Relaxed structures: Fm-3m SrTe(100) on Pnna GeAsSe(001)

5 cells of SrTe(100) on 2 of GeAsSe(001), with [031] along [100]; the film is strained by −3.5% and −3.6% in the plane and +1.0% along its normal. The learned potential PET-MAD placed the film on the substrate, for up to three pairs of terminations. DFT then relaxed up to 6 Å on each side of the interface, with the rest of the substrate held and the rest of the film rigid, and the same atoms of each slab alone.

The interface (32 As, 32 Ge, 32 Se, 30 Sr and 30 Te atoms), relaxed in r2SCAN+rVV10:
156
Lattice="10.1823 0 0 0 10.1889 0 0 0 56" pbc="T T F"
Se 4.739 1.583 7.371
Se 9.83 1.583 7.371
Se 2.9 8.609 7.368
Se 7.992 8.609 7.368
As 2.148 4.232 7.646
As 7.239 4.232 7.646
As 0.402 5.965 7.645
As 5.493 5.965 7.645
Ge 3.823 0 8.853
Ge 8.914 0 8.853
Ge 1.03 2.556 9.045
Ge 6.122 2.556 9.045
Ge 1.521 7.64 9.046
Ge 6.612 7.64 9.046
Ge 3.821 5.096 9.249
Ge 8.912 5.096 9.249
As 2.145 0.879 10.445
As 7.237 0.879 10.445
As 0.406 9.315 10.45
As 5.497 9.315 10.45
Se 4.718 3.491 10.724
Se 9.809 3.491 10.724
Se 2.925 6.698 10.724
Se 8.016 6.698 10.724
Se 2.181 3.502 13.348
Se 7.272 3.502 13.348
Se 0.365 6.687 13.348
Se 5.456 6.687 13.348
As 4.691 0.873 13.582
As 9.783 0.873 13.582
As 2.945 9.316 13.582
As 8.037 9.316 13.582
Ge 1.273 5.094 14.833
Ge 6.364 5.094 14.833
Ge 3.595 2.547 15.009
Ge 8.687 2.547 15.009
Ge 4.041 7.642 15.009
Ge 9.133 7.642 15.009
Ge 1.273 0 15.184
Ge 6.364 0 15.184
As 4.691 4.222 16.435
As 9.783 4.222 16.435
As 2.945 5.967 16.435
As 8.037 5.967 16.435
Se 2.181 1.592 16.67
Se 7.272 1.592 16.67
Se 0.365 8.597 16.67
Se 5.456 8.597 16.67
Se 4.726 1.592 19.269
Se 9.818 1.592 19.269
Se 2.91 8.597 19.269
Se 8.002 8.597 19.269
As 2.146 4.222 19.504
As 7.237 4.222 19.504
As 0.4 5.967 19.504
As 5.491 5.967 19.504
Ge 3.818 0 20.755
Ge 8.909 0 20.755
Ge 1.05 2.547 20.93
Ge 6.141 2.547 20.93
Ge 1.496 7.642 20.93
Ge 6.587 7.642 20.93
Ge 3.818 5.094 21.106
Ge 8.909 5.094 21.106
As 2.146 0.873 22.357
As 7.237 0.873 22.357
As 0.4 9.316 22.357
As 5.491 9.316 22.357
Se 4.726 3.502 22.592
Se 9.818 3.502 22.592
Se 2.91 6.687 22.592
Se 8.002 6.687 22.592
Se 2.13 3.564 25.06
Se 5.549 6.691 25.155
Se 7.35 3.491 25.336
Se 0.318 6.759 25.318
As 4.737 0.847 25.378
As 2.94 9.339 25.366
As 9.728 0.901 25.532
As 8.048 9.288 25.578
Ge 3.622 2.621 26.656
Ge 1.254 5.063 26.661
Ge 6.421 5.154 26.721
Ge 4.03 7.613 26.741
Ge 1.319 0.041 27.014
Ge 8.679 2.522 27.052
Ge 9.185 7.695 27.065
Ge 6.317 10.187 27.099
As 4.695 4.209 28.197
As 2.963 5.948 28.206
Se 2.311 1.676 28.401
As 9.85 4.231 28.385
As 8.076 5.952 28.402
Se 5.33 8.545 28.501
Se 7.277 1.472 28.7
Se 0.489 8.715 28.654
Sr 9.357 10.133 31.727
Sr 5.277 2.003 31.824
Te 8.334 3.032 31.774
Sr 1.208 4.001 31.837
Te 4.266 5.058 31.803
Te 0.192 7.043 31.776
Sr 3.257 8.104 31.809
Te 2.223 0.945 31.873
Sr 7.315 6.091 31.866
Te 6.32 9.15 31.86
Sr 8.339 3.002 35.148
Sr 0.193 7.089 35.146
Te 9.357 10.14 35.133
Sr 2.224 0.966 35.181
Te 5.282 1.996 35.16
Te 1.209 4.029 35.163
Sr 4.264 5.049 35.162
Te 7.321 6.064 35.179
Te 3.249 8.101 35.156
Sr 6.306 9.129 35.175
Te 2.229 0.971 38.522
Sr 5.284 1.99 38.522
Te 8.338 3.009 38.522
Sr 1.211 4.028 38.522
Te 4.265 5.047 38.522
Sr 7.32 6.066 38.522
Te 0.192 7.085 38.522
Sr 3.247 8.104 38.522
Te 6.302 9.122 38.522
Sr 9.356 10.141 38.522
Sr 2.229 0.971 41.896
Te 5.284 1.99 41.896
Sr 8.338 3.009 41.896
Te 1.211 4.028 41.896
Sr 4.265 5.047 41.896
Te 7.32 6.066 41.896
Sr 0.192 7.085 41.896
Te 3.247 8.104 41.896
Sr 6.302 9.122 41.896
Te 9.356 10.141 41.896
Te 2.234 0.97 45.227
Te 8.344 3.008 45.227
Te 4.271 5.045 45.227
Te 0.198 7.083 45.227
Te 6.307 9.121 45.227
Sr 5.289 1.99 45.275
Sr 1.216 4.028 45.275
Sr 7.325 6.065 45.275
Sr 3.252 8.103 45.275
Sr 9.361 10.141 45.275
Sr 2.236 0.971 48.508
Sr 8.345 3.008 48.508
Sr 4.273 5.046 48.508
Sr 0.2 7.084 48.508
Sr 6.309 9.122 48.508
Te 5.291 1.989 48.657
Te 1.218 4.026 48.657
Te 7.328 6.064 48.657
Te 3.255 8.102 48.657
Te 9.364 10.14 48.657

The strained slab of Fm-3m SrTe(100) alone (30 Sr and 30 Te atoms), relaxed in r2SCAN+rVV10:
60
Lattice="10.1823 0 0 0 10.1889 0 0 0 30.24" pbc="T T F"
Te 2.238 0.969 6.674
Te 8.346 3.006 6.674
Te 4.275 5.044 6.674
Te 0.202 7.082 6.675
Te 6.311 9.121 6.674
Sr 5.293 1.986 6.819
Sr 1.221 4.023 6.819
Sr 7.331 6.061 6.819
Sr 3.258 8.099 6.819
Sr 9.367 10.136 6.819
Sr 2.238 0.968 10.049
Sr 6.312 9.119 10.049
Te 5.293 1.989 10.1
Sr 8.348 3.006 10.051
Te 1.219 4.028 10.1
Sr 4.275 5.043 10.051
Te 7.329 6.065 10.101
Sr 0.202 7.082 10.052
Te 3.256 8.103 10.1
Te 9.365 10.141 10.101
Te 2.237 0.967 13.432
Sr 5.292 1.986 13.432
Te 8.347 3.005 13.432
Sr 1.219 4.023 13.432
Te 4.274 5.042 13.432
Sr 7.328 6.061 13.432
Te 0.201 7.08 13.432
Sr 3.256 8.099 13.432
Te 6.31 9.118 13.432
Sr 9.365 10.137 13.432
Sr 2.237 0.967 16.805
Te 5.292 1.986 16.805
Sr 8.347 3.005 16.805
Te 1.219 4.023 16.805
Sr 4.274 5.042 16.805
Te 7.328 6.061 16.805
Sr 0.201 7.08 16.805
Te 3.256 8.099 16.805
Sr 6.31 9.118 16.805
Te 9.365 10.137 16.805
Te 2.243 0.965 20.137
Te 8.352 3.003 20.137
Te 4.279 5.041 20.137
Te 0.206 7.079 20.137
Te 6.315 9.116 20.137
Sr 5.297 1.985 20.184
Sr 1.224 4.023 20.184
Sr 7.333 6.061 20.184
Sr 3.261 8.098 20.184
Sr 9.37 10.136 20.184
Sr 2.245 0.966 23.418
Sr 8.354 3.004 23.418
Sr 4.281 5.042 23.418
Sr 0.208 7.079 23.418
Sr 6.317 9.117 23.418
Te 5.299 1.984 23.566
Te 1.226 4.022 23.566
Te 7.336 6.06 23.566
Te 3.263 8.098 23.566
Te 9.372 10.135 23.566
